Relaxed structures from a DFT study of an ordered monolayer of the alkene C13H26 (Ge-H* + R-CH=CH2 → Ge-CH2CH2R*, R = undecyl) on Ge(100)-(2×1), with one H on each dimer atom; 3.13 molecules per nm², 1 per cell

They can include metastable forms, forms that only their symmetry keeps from distorting, and reference structures, such as a clean host or a free molecule. Many lattices were held, and may come from another functional. Learned potentials proposed many of the starting structures, and made any amorphous part.

A free molecule (13 C and 26 H atoms), relaxed in rev-vdW-DF2:
39
pbc="F F F"
C -0.157 0.712 -7.707
C -0.236 -0.221 -6.756
C 0.563 -0.23 -5.489
C -0.316 -0.149 -4.232
C 0.491 -0.185 -2.934
C -0.377 -0.095 -1.679
C 0.428 -0.121 -0.38
C -0.438 -0.025 0.876
C 0.367 -0.048 2.175
C -0.5 0.046 3.431
C 0.306 0.021 4.73
C -0.559 0.119 5.987
C 0.26 0.09 7.278
H -0.777 0.673 -8.605
H 0.537 1.553 -7.621
H -0.949 -1.048 -6.878
H 1.161 -1.161 -5.437
H 1.281 0.61 -5.496
H -0.915 0.779 -4.272
H -1.041 -0.985 -4.239
H 1.22 0.648 -2.934
H 1.09 -1.115 -2.9
H -1.104 -0.93 -1.675
H -0.977 0.834 -1.716
H 1.157 0.712 -0.385
H 1.027 -1.051 -0.34
H -1.167 -0.859 0.882
H -1.039 0.903 0.835
H 1.093 0.787 2.17
H 0.968 -0.976 2.216
H -1.228 -0.788 3.436
H -1.1 0.975 3.391
H 1.035 0.854 4.724
H 0.905 -0.909 4.771
H -1.288 -0.712 5.991
H -1.155 1.048 5.946
H 0.842 -0.843 7.356
H 0.973 0.929 7.312
H -0.382 0.16 8.169

A free molecule (13 C and 26 H atoms), relaxed in rev-vdW-DF2:
39
pbc="F F F"
C -1.152 -0.005 -7.087
C 0.163 0.003 -6.85
C 0.828 0.007 -5.504
C -0.098 0 -4.292
C 0.667 -0.001 -2.967
C -0.243 0 -1.739
C 0.524 -0.002 -0.417
C -0.381 -0.001 0.815
C 0.389 -0.004 2.136
C -0.514 -0.002 3.369
C 0.257 -0.002 4.689
C -0.645 0.001 5.923
C 0.138 0.005 7.236
H -1.54 -0.008 -8.108
H -1.89 -0.011 -6.282
H 0.848 0.009 -7.707
H 1.51 -0.865 -5.45
H 1.499 0.888 -5.449
H -0.763 0.882 -4.329
H -0.756 -0.887 -4.334
H 1.333 0.882 -2.928
H 1.331 -0.886 -2.928
H -0.906 0.885 -1.776
H -0.909 -0.883 -1.776
H 1.187 -0.887 -0.381
H 1.192 0.881 -0.38
H -1.048 -0.884 0.779
H -1.043 0.884 0.781
H 1.052 -0.89 2.171
H 1.056 0.879 2.171
H -1.181 -0.884 3.334
H -1.177 0.884 3.333
H 0.924 0.881 4.723
H 0.921 -0.887 4.725
H -1.309 -0.881 5.889
H -1.309 0.884 5.884
H -0.531 0.006 8.109
H 0.786 0.893 7.307
H 0.786 -0.883 7.312

A slab (13 C, 14 Ge and 32 H atoms), relaxed in rev-vdW-DF2 with the first 8 atoms held:
59
Lattice="5.6567 -5.6567 0 2.8284 2.8284 0 0 0 48" pbc="T T F"
H 4.811 -3.675 1
H 6.503 -1.982 1
H 1.98 -0.848 1.007
H 3.677 0.848 1.007
Ge 5.657 -2.828 1.937
Ge 2.828 0 1.937
Ge 4.243 -1.414 3.352
Ge 1.414 1.414 3.352
Ge 5.637 -5.636 4.792
Ge 5.677 -0.021 4.8
Ge 4.237 1.416 6.166
Ge 4.249 -4.247 6.318
Ge 2.823 0.001 7.57
Ge 5.676 -2.845 7.811
Ge 4.195 -1.333 9.125
Ge 1.496 1.329 9.178
Ge 2.324 -2.283 10.401
Ge 3.362 2.284 10.487
H 6.406 -2.783 11.85
H 2.708 -2.632 11.864
H 4.483 -4.155 12.251
C 2.815 2.512 12.402
C 7.161 -2.379 12.556
H 2.725 1.481 12.792
H 0.813 0.166 12.951
H 4.563 -1.985 13.29
H 5.472 -0.569 13.808
C 6.569 -2.419 13.971
C 5.266 -1.624 14.067
H 6.391 -3.473 14.263
H 7.306 -2.023 14.696
H 2.593 -1.234 14.669
H 3.511 0.197 15.148
C 4.575 -1.667 15.428
C 3.283 -0.845 15.445
H 4.35 -2.715 15.704
H 0.584 -0.446 16.045
H 5.263 -1.286 16.207
H 1.492 1.006 16.478
C 2.572 -0.842 16.798
C 1.277 -0.031 16.803
H 2.352 -1.884 17.099
H 7.073 -2.485 17.406
H 3.257 -0.442 17.571
H 5.135 -3.836 17.78
C 4.932 -4.861 18.147
C 0.581 0.002 18.165
H 3.208 1.794 18.5
H 5.078 -1.654 18.689
H 1.268 0.435 18.918
H 3.11 -2.984 19.046
C 5.738 -1.172 19.433
C 7.054 -1.949 19.5
H 6.858 -2.971 19.877
H 4.899 -4.305 20.241
H 4.045 -0.551 20.67
C 5.01 -1.073 20.772
H 4.807 -2.073 21.188
H 5.611 -0.523 21.514

A slab (13 C, 14 Ge and 32 H atoms), relaxed in rev-vdW-DF2 with the first 8 atoms held:
59
Lattice="5.6567 -5.6567 0 2.8284 2.8284 0 0 0 48" pbc="T T F"
H 4.811 -3.675 1
H 6.503 -1.982 1
H 1.98 -0.848 1.007
H 3.677 0.848 1.007
Ge 5.657 -2.828 1.937
Ge 2.828 0 1.937
Ge 4.243 -1.414 3.352
Ge 1.414 1.414 3.352
Ge 5.634 -5.634 4.789
Ge 2.852 -2.852 4.803
Ge 1.41 -1.405 6.157
Ge 7.08 -1.426 6.327
Ge 2.818 0.014 7.557
Ge 5.666 -2.841 7.825
Ge 4.162 -1.324 9.111
Ge 1.504 1.322 9.187
Ge 2.352 -2.343 10.452
Ge 3.388 2.265 10.493
H 2.979 2.675 11.947
H 4.109 -3.272 11.988
C 3.05 -3.039 12.196
H 5.374 -1.174 12.373
H 3.403 -1.143 13.178
C 2.909 -2.108 13.396
H 4.671 0.967 13.558
H 4.826 -4.276 14.026
H 5.549 -2.667 13.987
C 4.882 -3.32 14.582
C 3.489 -2.692 14.699
H 5.619 -0.618 15.107
H 7.553 -3.7 15.22
H 3.527 -1.882 15.451
H 1.116 0.391 15.474
C 6.881 -4.251 15.907
C 5.516 -3.563 15.951
H 5.62 -2.591 16.473
H 4.825 -4.162 16.574
H 3.893 1.017 16.569
H 3.032 -0.477 16.956
C 3.202 0.56 17.304
C 1.873 1.312 17.29
H 7.683 -3.323 17.686
H 3.04 -2.676 17.921
H 1.17 0.821 17.991
H 4.97 -1.312 18.324
C 5.18 -0.281 18.671
C 3.876 0.518 18.677
H 4.075 1.55 19.023
H 5.03 -3.51 19.207
H 3.177 0.08 19.416
H 6.985 -2.162 19.608
C 4.369 -3.967 19.967
C 5.89 -0.345 20.024
H 3.271 -2.147 20.38
H 5.215 -0.795 20.777
H 6.066 -4.566 21.211
C 5.103 -4.039 21.305
H 5.311 -3.031 21.698
H 7.332 -1.742 22.062

A slab (13 C, 14 Ge and 32 H atoms), relaxed in rev-vdW-DF2 with the first 8 atoms held:
59
Lattice="5.6567 -5.6567 0 2.8284 2.8284 0 0 0 48" pbc="T T F"
H 4.811 -3.675 1
H 6.503 -1.982 1
H 1.98 -0.848 1.007
H 3.677 0.848 1.007
Ge 5.657 -2.828 1.937
Ge 2.828 0 1.937
Ge 4.243 -1.414 3.352
Ge 1.414 1.414 3.352
Ge 5.635 -5.634 4.794
Ge 5.68 -0.025 4.798
Ge 1.417 -1.41 6.157
Ge 7.073 -1.421 6.325
Ge 2.834 0.002 7.557
Ge 5.669 -2.847 7.822
Ge 4.173 -1.333 9.13
Ge 1.472 1.277 9.16
Ge 2.316 -2.302 10.435
Ge 3.299 2.276 10.512
H 2.813 -2.776 11.838
H 7.57 -1.916 12.043
C 5.654 -5.325 12.267
H 6.471 -4.595 12.353
H 3.233 0.409 12.856
H 1.765 -1.451 13.416
C 2.682 2.367 13.576
H 7.282 -3.561 13.747
C 3.546 1.112 13.654
H 3.958 -1.583 14.213
H 5.775 -5.445 14.416
H 5.381 -0.657 14.693
C 4.342 -0.896 14.994
C 3.508 0.388 14.996
H 2.461 0.148 15.264
H 4.752 -3.598 15.586
H 3.879 1.064 15.791
H 6.205 -2.691 16.022
C 5.168 -2.906 16.345
C 4.355 -1.611 16.344
H 3.315 -1.832 16.652
H 8.366 -2.78 16.988
H 4.76 -0.926 17.115
H 1.358 0.94 17.37
C 5.982 -4.907 17.721
C 5.193 -3.598 17.709
H 4.154 -3.795 18.037
H 3.514 0.89 18.38
H 5.621 -2.907 18.46
H 2.177 -1.059 18.724
C 0.373 0.079 19.095
C 3.98 1.591 19.1
H 7.826 -2.932 19.449
H 4.344 -1.109 19.737
H 0.824 0.776 19.827
H 5.854 -0.265 20.146
C 4.804 -0.408 20.452
C 4.052 0.923 20.474
H 3.025 0.764 20.851
H 1.706 -1.216 21.19
H 4.807 -0.892 21.441

A slab (14 Ge and 6 H atoms), relaxed in rev-vdW-DF2 with the first 8 atoms held:
20
Lattice="5.6567 -5.6567 0 2.8284 2.8284 0 0 0 48" pbc="T T F"
H 4.811 -3.675 1
H 6.503 -1.982 1
H 1.98 -0.848 1.007
H 3.677 0.848 1.007
Ge 5.657 -2.828 1.937
Ge 2.828 0 1.937
Ge 4.243 -1.414 3.352
Ge 1.414 1.414 3.352
Ge 5.634 -5.634 4.795
Ge 2.849 -2.849 4.796
Ge 4.24 1.415 6.161
Ge 7.07 -1.416 6.321
Ge 2.83 -0.004 7.561
Ge 5.657 -2.832 7.816
Ge 4.164 -1.334 9.147
Ge 1.501 1.333 9.148
Ge 2.304 -2.302 10.447
Ge 0.533 -0.528 10.448
H 0.143 -0.142 11.904
H 5.516 0.134 11.901
